Relaxed surfaces of In6IrO12 (R-3)

Miller indices refer to the conventional cell with roughly a = 9.6 Å, c = 9.1 Å. A slab's termination, or an adsorbate's site, needn't be the most stable one. Unless it was free, the lattice is the bulk crystal's, which may come from another functional.

A (0001) slab with H added as an adsorbate (1 H, 36 In, 6 Ir and 72 O atoms, net moment 1 μB), relaxed in r2SCAN with the first 58 atoms held:
115
Lattice="9.476 0 0 0 16.4129 0 0 0 22.3922" pbc="T T F"
O 8.975 3.893 6.03
O 1.617 5.827 6.031
O 8.358 6.692 6.031
O 4.238 12.099 6.031
O 6.355 14.033 6.032
O 3.621 14.898 6.03
O 5.883 1.176 6.322
O 2.816 2.524 6.324
O 5.517 4.506 6.323
O 1.144 9.382 6.323
O 7.554 10.731 6.324
O 0.779 12.712 6.323
In 3.929 0.664 6.836
In 6.937 3.069 6.835
In 3.351 4.473 6.835
In 8.666 8.871 6.836
In 2.199 11.275 6.835
In 8.089 12.679 6.835
Ir 0 5.47 6.914
Ir 4.738 13.677 6.914
In 0.913 2.189 7.168
In 6.178 6.322 7.167
In 2.386 7.902 7.168
In 5.65 10.396 7.168
In 1.441 14.528 7.168
In 7.125 16.108 7.168
O 1.905 0.157 7.363
O 8.389 1.571 7.363
O 3.922 6.479 7.363
O 6.642 8.364 7.363
O 3.65 9.777 7.363
O 8.661 14.686 7.363
O 1.181 4.233 8.02
O 7.813 5.066 8.02
O 0.48 7.115 8.019
O 5.919 12.44 8.021
O 3.076 13.273 8.021
O 5.218 15.322 8.019
O 3.899 1.344 8.912
O 6.362 2.704 8.911
O 3.953 4.157 8.911
O 8.637 9.551 8.912
O 1.624 10.909 8.911
O 8.692 12.364 8.911
O 0.819 1.827 9.36
O 5.91 6.584 9.36
O 2.746 8.002 9.36
O 5.557 10.034 9.36
O 1.173 14.79 9.36
O 7.485 16.209 9.36
In 2.149 0.283 9.737
In 8.157 1.72 9.737
In 3.908 6.204 9.738
In 6.887 8.489 9.737
In 3.419 9.926 9.737
In 8.647 14.41 9.738
Ir 4.738 2.735 9.946
Ir 0 10.942 9.946
In 0.834 7.48 10.147
In 1.32 3.754 10.156
In 7.326 5.191 10.153
In 6.055 11.968 10.165
In 2.591 13.389 10.164
In 5.567 15.681 10.153
O 8.656 3.65 10.531
O 1.99 5.684 10.538
O 8.311 7.097 10.526
O 3.916 11.842 10.545
O 6.738 13.895 10.511
O 3.563 15.298 10.533
O 5.52 1.317 10.981
O 3.117 2.779 10.988
O 5.591 4.114 10.973
O 0.781 9.515 10.981
O 7.845 10.946 10.986
O 0.832 12.332 10.984
O 1.665 0.411 11.875
O 8.294 1.246 11.874
O 4.303 6.479 11.914
O 6.354 8.508 11.877
O 3.517 9.456 11.855
O 9.001 14.78 11.873
O 1.078 3.908 12.526
O 7.543 5.332 12.534
O 0.822 7.208 12.547
O 5.85 12.197 12.487
O 2.839 13.517 12.543
O 5.558 15.419 12.517
In 8.555 3.291 12.719
In 2.354 5.765 12.729
In 8.067 7.355 12.7
In 7.1 13.999 12.717
In 3.304 15.559 12.724
In 3.863 11.476 12.766
Ir 4.675 8.252 12.906
Ir 0.002 0.005 12.981
In 5.516 4.774 13.029
In 6.124 1 13.055
In 2.526 2.394 13.062
In 1.348 9.233 13.06
In 7.238 10.652 13.084
In 0.818 13.004 13.068
O 3.958 0.963 13.573
O 6.656 2.949 13.571
O 3.572 4.271 13.607
O 8.656 9.18 13.563
O 1.911 11.158 13.583
O 8.338 12.516 13.589
O 5.206 9.927 13.769
O 0.501 1.587 13.865
O 3.127 7.845 13.852
O 1.117 15.2 13.867
O 7.859 16.065 13.864
O 5.853 6.961 14.013
H 5.754 7.169 14.949

A (0001) slab with H added as an adsorbate (1 H, 36 In, 6 Ir and 72 O atoms, net moment 0.9 μB), relaxed in r2SCAN with the first 58 atoms held:
115
Lattice="9.476 0 0 0 16.4129 0 0 0 22.3922" pbc="T T F"
O 8.975 3.893 6.03
O 1.617 5.827 6.031
O 8.358 6.692 6.031
O 4.238 12.099 6.031
O 6.355 14.033 6.032
O 3.621 14.898 6.03
O 5.883 1.176 6.322
O 2.816 2.524 6.324
O 5.517 4.506 6.323
O 1.144 9.382 6.323
O 7.554 10.731 6.324
O 0.779 12.712 6.323
In 3.929 0.664 6.836
In 6.937 3.069 6.835
In 3.351 4.473 6.835
In 8.666 8.871 6.836
In 2.199 11.275 6.835
In 8.089 12.679 6.835
Ir 0 5.47 6.914
Ir 4.738 13.677 6.914
In 0.913 2.189 7.168
In 6.178 6.322 7.167
In 2.386 7.902 7.168
In 5.65 10.396 7.168
In 1.441 14.528 7.168
In 7.125 16.108 7.168
O 1.905 0.157 7.363
O 8.389 1.571 7.363
O 3.922 6.479 7.363
O 6.642 8.364 7.363
O 3.65 9.777 7.363
O 8.661 14.686 7.363
O 1.181 4.233 8.02
O 7.813 5.066 8.02
O 0.48 7.115 8.019
O 5.919 12.44 8.021
O 3.076 13.273 8.021
O 5.218 15.322 8.019
O 3.899 1.344 8.912
O 6.362 2.704 8.911
O 3.953 4.157 8.911
O 8.637 9.551 8.912
O 1.624 10.909 8.911
O 8.692 12.364 8.911
O 0.819 1.827 9.36
O 5.91 6.584 9.36
O 2.746 8.002 9.36
O 5.557 10.034 9.36
O 1.173 14.79 9.36
O 7.485 16.209 9.36
In 2.149 0.283 9.737
In 8.157 1.72 9.737
In 3.908 6.204 9.738
In 6.887 8.489 9.737
In 3.419 9.926 9.737
In 8.647 14.41 9.738
Ir 4.738 2.735 9.946
Ir 0 10.942 9.946
In 5.52 15.708 10.074
In 1.316 3.756 10.152
In 7.333 5.197 10.155
In 0.83 7.477 10.155
In 6.054 11.979 10.179
In 2.587 13.397 10.184
O 8.671 3.661 10.522
O 1.991 5.676 10.543
O 8.304 7.107 10.523
O 3.916 11.839 10.516
O 6.672 13.953 10.616
O 3.556 15.322 10.611
O 5.493 1.253 11.008
O 3.113 2.785 10.965
O 5.592 4.098 10.991
O 0.778 9.52 10.987
O 7.847 10.975 10.968
O 0.815 12.333 10.988
O 9.003 14.829 11.805
O 1.654 0.507 11.904
O 8.184 1.312 11.865
O 4.276 6.537 11.869
O 6.394 8.611 11.878
O 3.547 9.408 11.866
O 7.577 5.336 12.492
O 0.801 7.189 12.53
O 5.818 12.043 12.506
O 2.848 13.436 12.484
O 1.097 3.867 12.559
In 8.553 3.328 12.727
In 2.351 5.777 12.737
In 8.031 7.363 12.72
In 3.812 11.424 12.722
H 4.788 13.965 12.665
In 7.172 14.03 12.807
Ir 9.397 0.046 12.889
In 3.073 15.566 12.861
In 2.601 2.411 13.023
Ir 4.733 8.184 12.98
In 7.288 10.608 13.043
O 5.176 14.8 12.974
In 6.15 1.092 13.084
In 5.552 4.841 13.067
In 1.371 9.185 13.07
In 0.843 13.014 13.098
O 4.027 0.957 13.528
O 6.662 3.04 13.622
O 3.599 4.295 13.568
O 8.686 9.167 13.579
O 1.919 11.112 13.598
O 8.357 12.482 13.559
O 7.59 15.998 13.685
O 3.11 7.798 13.849
O 1.128 15.144 13.799
O 0.336 1.523 13.893
O 5.862 6.97 13.868
O 5.207 9.747 13.881

A (0001) slab (36 In, 6 Ir and 72 O atoms), relaxed in HSE06+D4 with the first 58 atoms held:
114
Lattice="9.476 0 0 0 16.4129 0 0 0 22.3922" pbc="T T F"
O 8.975 3.893 6.03
O 1.617 5.827 6.031
O 8.358 6.692 6.031
O 4.238 12.099 6.031
O 6.355 14.033 6.032
O 3.621 14.898 6.03
O 5.883 1.176 6.322
O 2.816 2.524 6.324
O 5.517 4.506 6.323
O 1.144 9.382 6.323
O 7.554 10.731 6.324
O 0.779 12.712 6.323
In 3.929 0.664 6.836
In 6.937 3.069 6.835
In 3.351 4.473 6.835
In 8.666 8.871 6.836
In 2.199 11.275 6.835
In 8.089 12.679 6.835
Ir 0 5.47 6.914
Ir 4.738 13.677 6.914
In 0.913 2.189 7.168
In 6.178 6.322 7.167
In 2.386 7.902 7.168
In 5.65 10.396 7.168
In 1.441 14.528 7.168
In 7.125 16.108 7.168
O 1.905 0.157 7.363
O 8.389 1.571 7.363
O 3.922 6.479 7.363
O 6.642 8.364 7.363
O 3.65 9.777 7.363
O 8.661 14.686 7.363
O 1.181 4.233 8.02
O 7.813 5.066 8.02
O 0.48 7.115 8.019
O 5.919 12.44 8.021
O 3.076 13.273 8.021
O 5.218 15.322 8.019
O 3.899 1.344 8.912
O 6.362 2.704 8.911
O 3.953 4.157 8.911
O 8.637 9.551 8.912
O 1.624 10.909 8.911
O 8.692 12.364 8.911
O 0.819 1.827 9.36
O 5.91 6.584 9.36
O 2.746 8.002 9.36
O 5.557 10.034 9.36
O 1.173 14.79 9.36
O 7.485 16.209 9.36
In 2.149 0.283 9.737
In 8.157 1.72 9.737
In 3.908 6.204 9.738
In 6.887 8.489 9.737
In 3.419 9.926 9.737
In 8.647 14.41 9.738
Ir 4.738 2.735 9.946
Ir 0 10.942 9.946
In 1.311 3.746 10.131
In 7.327 5.198 10.13
In 0.838 7.469 10.13
In 6.049 11.953 10.131
In 2.589 13.405 10.131
In 5.576 15.675 10.13
O 8.649 3.658 10.496
O 1.983 5.661 10.496
O 8.319 7.093 10.496
O 3.911 11.864 10.496
O 6.721 13.868 10.496
O 3.582 15.3 10.496
O 5.515 1.321 10.957
O 3.124 2.77 10.957
O 5.575 4.116 10.957
O 0.777 9.527 10.957
O 7.862 10.977 10.957
O 0.837 12.323 10.956
O 1.673 0.369 11.848
O 8.321 1.265 11.849
O 4.221 6.572 11.85
O 6.411 8.575 11.848
O 3.582 9.471 11.848
O 8.959 14.778 11.849
O 1.074 3.872 12.489
O 7.554 5.339 12.489
O 0.847 7.201 12.489
O 5.812 12.079 12.489
O 2.817 13.546 12.489
O 5.585 15.407 12.489
In 8.544 3.309 12.659
In 2.338 5.745 12.659
In 8.069 7.359 12.66
In 3.806 11.515 12.659
In 7.076 13.951 12.659
In 3.331 15.565 12.66
Ir 0 0 12.955
In 6.135 1.009 13.016
In 2.544 2.388 13.016
In 5.534 4.81 13.016
Ir 4.738 8.207 12.955
In 1.397 9.215 13.016
In 7.282 10.595 13.016
In 0.796 13.016 13.016
O 3.972 0.957 13.509
O 6.66 2.961 13.508
O 3.58 4.288 13.509
O 8.71 9.163 13.509
O 1.922 11.168 13.508
O 8.318 12.495 13.509
O 0.549 1.538 13.827
O 5.797 6.963 13.826
O 3.132 7.913 13.826
O 5.287 9.744 13.826
O 1.059 15.169 13.826
O 7.87 16.119 13.826

A (0001) slab with H added as an adsorbate (1 H, 36 In, 6 Ir and 72 O atoms, net moment 1 μB), relaxed in HSE06+D4 with the first 58 atoms held:
115
Lattice="9.476 0 0 0 16.4129 0 0 0 22.3922" pbc="T T F"
O 8.975 3.893 6.03
O 1.617 5.827 6.031
O 8.358 6.692 6.031
O 4.238 12.099 6.031
O 6.355 14.033 6.032
O 3.621 14.898 6.03
O 5.883 1.176 6.322
O 2.816 2.524 6.324
O 5.517 4.506 6.323
O 1.144 9.382 6.323
O 7.554 10.731 6.324
O 0.779 12.712 6.323
In 3.929 0.664 6.836
In 6.937 3.069 6.835
In 3.351 4.473 6.835
In 8.666 8.871 6.836
In 2.199 11.275 6.835
In 8.089 12.679 6.835
Ir 0 5.47 6.914
Ir 4.738 13.677 6.914
In 0.913 2.189 7.168
In 6.178 6.322 7.167
In 2.386 7.902 7.168
In 5.65 10.396 7.168
In 1.441 14.528 7.168
In 7.125 16.108 7.168
O 1.905 0.157 7.363
O 8.389 1.571 7.363
O 3.922 6.479 7.363
O 6.642 8.364 7.363
O 3.65 9.777 7.363
O 8.661 14.686 7.363
O 1.181 4.233 8.02
O 7.813 5.066 8.02
O 0.48 7.115 8.019
O 5.919 12.44 8.021
O 3.076 13.273 8.021
O 5.218 15.322 8.019
O 3.899 1.344 8.912
O 6.362 2.704 8.911
O 3.953 4.157 8.911
O 8.637 9.551 8.912
O 1.624 10.909 8.911
O 8.692 12.364 8.911
O 0.819 1.827 9.36
O 5.91 6.584 9.36
O 2.746 8.002 9.36
O 5.557 10.034 9.36
O 1.173 14.79 9.36
O 7.485 16.209 9.36
In 2.149 0.283 9.737
In 8.157 1.72 9.737
In 3.908 6.204 9.738
In 6.887 8.489 9.737
In 3.419 9.926 9.737
In 8.647 14.41 9.738
Ir 4.738 2.735 9.946
Ir 0 10.942 9.946
In 1.311 3.751 10.131
In 7.326 5.2 10.131
In 0.84 7.477 10.122
In 6.045 11.968 10.141
In 2.595 13.395 10.143
In 5.575 15.676 10.129
O 8.649 3.662 10.501
O 1.981 5.674 10.507
O 8.325 7.097 10.5
O 3.909 11.849 10.522
O 6.735 13.886 10.473
O 3.578 15.296 10.502
O 5.509 1.326 10.957
O 3.127 2.785 10.963
O 5.589 4.104 10.95
O 0.772 9.518 10.955
O 7.859 10.951 10.964
O 0.832 12.317 10.962
O 8.316 1.265 11.847
O 6.348 8.473 11.839
O 3.532 9.461 11.822
O 8.973 14.791 11.847
O 1.674 0.381 11.85
O 4.275 6.481 11.891
O 5.848 12.199 12.439
O 1.07 3.884 12.485
O 7.528 5.35 12.498
O 0.856 7.215 12.526
O 2.822 13.535 12.512
O 5.589 15.426 12.476
In 8.08 7.357 12.647
In 8.544 3.305 12.661
In 2.341 5.733 12.666
In 3.873 11.468 12.719
In 7.096 13.981 12.654
In 3.332 15.557 12.664
Ir 4.677 8.251 12.868
Ir 0.002 0.006 12.954
In 6.131 1.007 13.014
In 2.528 2.378 13.018
In 5.509 4.778 12.99
In 1.341 9.245 13.014
In 7.229 10.65 13.047
In 0.815 12.997 13.028
O 3.965 0.953 13.513
O 6.658 2.958 13.511
O 3.565 4.266 13.545
O 8.654 9.177 13.498
O 1.923 11.157 13.523
O 8.337 12.512 13.529
O 5.231 9.935 13.701
O 0.537 1.559 13.822
O 3.169 7.903 13.832
O 1.063 15.19 13.831
O 7.872 16.117 13.825
O 5.822 6.957 13.975
H 5.718 7.173 14.906

A (01-12) slab (24 In, 4 Ir and 48 O atoms), relaxed in r2SCAN:
76
Lattice="6.2358 0 0 0 9.476 0 0 0 30.8291" pbc="T T F"
O 1.743 3.573 7.117
In 1.64 5.36 8.018
O 5.647 5.719 8.073
In 0.988 2.41 8.555
O 5.001 3.038 8.625
O 1.67 7.3 8.588
In 6.12 8.036 9.317
O 0.142 0.763 9.387
O 3.304 5.233 9.423
O 4.163 8.753 9.427
Ir 5.131 4.716 9.547
O 0.79 4.236 9.8
In 4.365 1.362 9.914
O 2.407 1.988 10.228
In 3.027 7.311 10.408
O 5.371 6.386 10.6
O 4.565 3.668 11.108
O 1.161 8.34 11.091
In 2.379 3.92 11.317
In 1.031 0.859 11.602
O 2.172 5.939 11.835
O 5.045 0.971 11.908
In 0.316 6.93 12.436
O 3.938 7.914 12.43
O 0.925 2.774 12.495
O 2.529 0.699 13.21
In 5.256 3.375 13.15
O 3.216 3.938 13.433
Ir 4.325 9.47 13.447
O 5.394 5.583 13.5
O 6.12 8.8 13.646
In 3.367 6.116 13.726
O 4.653 1.624 14.439
In 2.086 2.537 14.447
O 1.494 6.717 14.364
O 0.217 3.591 15.045
O 3.652 8.513 14.97
In 1.399 8.627 15.258
In 0.02 5.589 15.569
O 1.201 1.148 15.782
O 4.003 5.703 15.857
In 5.569 2.203 16.38
O 3.002 3.115 16.388
O 6.161 7.498 16.463
In 4.287 8.1 17.102
O 1.535 5.415 17.181
O 2.261 8.632 17.327
O 4.439 0.802 17.394
Ir 3.33 4.745 17.38
O 5.126 4.04 17.618
In 2.398 1.365 17.677
O 0.494 1.965 18.332
O 3.717 6.301 18.397
In 1.102 7.285 18.391
O 2.609 3.768 18.92
O 5.482 8.276 18.993
In 0.388 3.88 19.226
In 5.276 0.819 19.51
O 3.089 1.072 19.719
O 0.258 5.875 19.737
O 2.283 7.83 20.227
In 4.627 6.905 20.419
O 5.248 2.752 20.599
In 3.289 3.377 20.913
O 0.629 0.503 21.028
Ir 2.524 0.024 21.28
O 1.277 3.976 21.44
O 3.492 5.462 21.4
O 4.351 8.982 21.404
In 1.535 6.179 21.511
O 2.654 1.701 22.202
O 5.985 6.915 22.239
In 0.431 2.33 22.272
O 2.007 8.496 22.754
In 6.015 8.856 22.809
O 5.911 1.166 23.711

A (11-20) slab (24 In, 4 Ir and 48 O atoms), relaxed in r2SCAN:
76
Lattice="6.2358 0 0 -1.928 7.876 0 0 0 32.9702" pbc="T T F"
O 2.272 4.826 7.466
In 1.447 2.852 7.743
O 0.395 1.074 7.8
O 3.372 2.37 8.17
O -1.147 6.308 8.248
In 4.165 4.389 8.286
O -0.043 3.922 8.595
In 0.948 6.064 8.603
O 2.619 7.461 8.777
Ir -1.873 7.841 9.285
O 1.949 0.108 9.858
In 3.43 1.717 10.169
O 4.191 3.843 10.349
O 5.631 1.425 10.417
O 1.179 5.447 10.57
In -0.034 3.556 10.879
O 4.184 6.785 10.955
O 1.89 2.943 11.304
In 3.033 4.931 11.646
In 0.252 6.86 11.855
O 3.419 0.866 12.102
O -0.636 4.954 12.556
In 5.327 0.294 12.683
O 2.171 6.296 12.962
O -0.303 2.433 13.086
In 1.978 2.098 13.246
O 1.098 0.045 13.28
O 3.443 3.742 13.503
Ir -0.961 3.94 14.144
O 0.838 4.141 14.784
O 3.227 7.845 14.928
In 2.371 5.755 14.959
O 4.617 5.466 15.12
O 2.14 1.606 15.259
In -0.986 7.579 15.466
O 4.955 2.917 15.738
O 0.895 6.964 16.092
In 4.001 0.999 16.314
In 1.271 2.939 16.655
O 2.449 4.85 16.877
O 0.316 1.022 17.232
In 4.33 4.236 17.503
O 3.131 2.333 17.711
O -1.273 6.348 17.849
O 0.116 3.97 18.041
In 0.972 6.059 18.01
O 2.506 7.674 18.185
Ir 4.305 7.875 18.825
O 1.829 0.197 19.466
In 3.294 1.841 19.723
O 4.174 3.894 19.689
O 5.575 1.505 19.884
O 1.172 5.519 20.007
In -0.055 3.645 20.286
O 3.98 6.861 20.413
O 1.853 3.073 20.868
In 3.092 4.955 21.113
In 0.31 6.884 21.323
O 3.382 0.996 21.666
O -0.841 5.03 22.014
In 5.305 0.383 22.089
O 2.164 6.368 22.399
O 1.08 0.096 22.62
O -0.359 2.514 22.552
In 1.841 2.222 22.8
O 3.323 3.831 23.111
Ir 5.217 3.974 23.684
O 0.725 4.353 24.191
O 5.314 0.017 24.374
In 2.395 5.751 24.366
O 4.491 5.506 24.721
In -0.821 7.425 24.683
O 1.899 1.568 24.799
In 3.824 1.087 25.226
O 4.877 2.865 25.169
O 1.072 6.989 25.503

A (10-10) slab (24 In, 4 Ir and 48 O atoms), relaxed in r2SCAN:
76
Lattice="8.9771 0 0 0 9.476 0 0 0 25.557" pbc="T T F"
O 0.736 6.262 7.467
O 6.421 8.24 7.519
O 7.7 4.3 7.566
O 8.324 0.727 7.761
In 8.568 8.07 7.873
In 6.263 0.706 8.245
O 1.189 3.305 8.246
O 5.167 2.457 8.332
In 3.137 2.815 8.494
Ir 8.948 4.967 8.578
O 3.584 6.802 8.87
In 5.697 7.028 9.039
O 7.839 6.487 9.196
In 0.206 1.595 9.495
O 2.477 1.173 9.614
In 2.818 8.593 9.604
O 0.677 8.677 9.61
O 8.09 3.571 9.942
O 4.974 8.989 9.858
O 7.017 1.102 10.246
O 1.016 5.371 10.157
In 5.921 3.291 10.298
O 3.637 3.606 10.359
O 5.452 5.496 10.406
In 3.191 5.596 10.671
In 0.154 7.273 11.094
O 6.974 7.915 11.265
O 2.437 7.436 11.356
Ir 5.959 0.049 11.507
O 4.919 1.647 11.634
O 0.63 1.919 11.571
In 2.807 2.167 11.715
In 8.805 3.856 12.026
O 6.554 3.87 12.264
In 6.249 6.028 12.288
O 8.449 5.861 12.522
O 1.997 4.098 12.555
O 4.857 8.555 12.708
O 4.124 5.658 12.848
O 6.984 0.64 13.001
O 0.532 8.353 13.033
O 2.427 0.868 13.292
In 2.733 8.185 13.267
In 0.176 0.881 13.53
In 6.174 2.57 13.841
O 4.062 3.091 13.922
O 8.351 2.818 13.985
Ir 3.022 4.689 14.048
O 6.544 6.777 14.2
O 2.007 6.298 14.29
In 8.827 6.941 14.461
In 5.789 8.617 14.884
O 3.529 8.717 15.15
O 5.343 1.132 15.196
In 3.06 1.446 15.257
O 1.965 3.635 15.309
O 7.964 8.842 15.399
O 0.891 1.167 15.614
O 4.006 5.224 15.698
O 6.504 3.564 15.942
O 8.304 5.536 15.946
In 6.163 5.621 15.952
In 8.774 3.142 16.062
O 1.141 7.727 16.359
In 3.284 7.185 16.517
O 5.397 7.411 16.685
Ir 0.032 9.246 16.978
In 5.843 1.922 17.062
O 3.813 2.28 17.224
O 7.79 1.431 17.31
In 2.718 4.031 17.31
In 0.413 6.143 17.683
O 0.657 4.011 17.794
O 1.28 0.437 17.99
O 2.56 5.973 18.037
O 8.244 7.95 18.088

A (10-11) slab (24 In, 4 Ir and 48 O atoms), relaxed in r2SCAN:
76
Lattice="8.1085 0 0 0 9.476 0 0 0 25.4609" pbc="T T F"
O 1.626 2.576 7.109
O 5.681 7.314 7.11
O 6.908 3.573 7.294
O 2.853 8.311 7.294
In 2.188 0.743 7.514
In 6.242 5.481 7.514
O 4.293 4.238 7.956
O 0.239 8.976 7.956
In 5.507 2.407 8.184
In 1.453 7.145 8.184
O 4.224 0.871 8.456
O 0.17 5.609 8.456
In 0.564 3.389 8.645
In 4.618 8.127 8.645
O 7.214 1.654 9.252
O 3.159 6.392 9.252
O 1.64 0.941 9.632
O 5.694 5.679 9.632
Ir 8.052 0.018 9.752
Ir 3.998 4.756 9.752
O 2.377 3.769 9.939
O 6.431 8.508 9.939
O 4.91 3.031 10.24
O 0.856 7.768 10.24
In 3.542 1.288 10.586
O 7.92 3.891 10.648
In 7.596 6.026 10.586
O 3.865 8.629 10.648
O 7.794 0.57 11.574
In 6.615 2.539 11.614
O 3.74 5.308 11.574
In 2.561 7.277 11.614
In 1.632 3.88 12.061
In 5.686 8.618 12.061
O 5.095 1.132 12.187
O 1.04 5.87 12.187
O 2.506 1.96 12.278
O 6.561 6.698 12.278
O 0.065 2.778 13.182
O 4.119 7.516 13.182
O 5.585 3.606 13.274
O 1.531 8.344 13.274
In 0.94 0.858 13.4
In 4.994 5.596 13.4
In 4.065 2.199 13.847
In 0.011 6.937 13.847
O 2.886 4.167 13.887
O 6.94 8.905 13.887
O 2.761 0.847 14.813
O 6.815 5.585 14.813
In 7.138 3.45 14.875
In 3.084 8.188 14.875
O 5.77 1.708 15.221
O 1.716 6.445 15.221
O 0.194 0.968 15.522
O 4.249 5.706 15.522
Ir 2.628 4.72 15.709
Ir 6.682 9.458 15.709
O 0.932 3.797 15.829
O 4.986 8.535 15.829
O 3.466 3.084 16.209
O 7.521 7.822 16.209
In 2.008 1.349 16.816
In 6.062 6.087 16.816
O 6.456 3.867 17.004
O 2.402 8.605 17.005
In 5.173 2.331 17.277
In 1.119 7.069 17.277
O 6.387 0.5 17.505
O 2.332 5.238 17.505
In 0.384 3.995 17.947
In 4.438 8.733 17.947
O 3.772 1.165 18.167
O 7.827 5.903 18.167
O 0.945 2.162 18.351
O 4.999 6.9 18.351
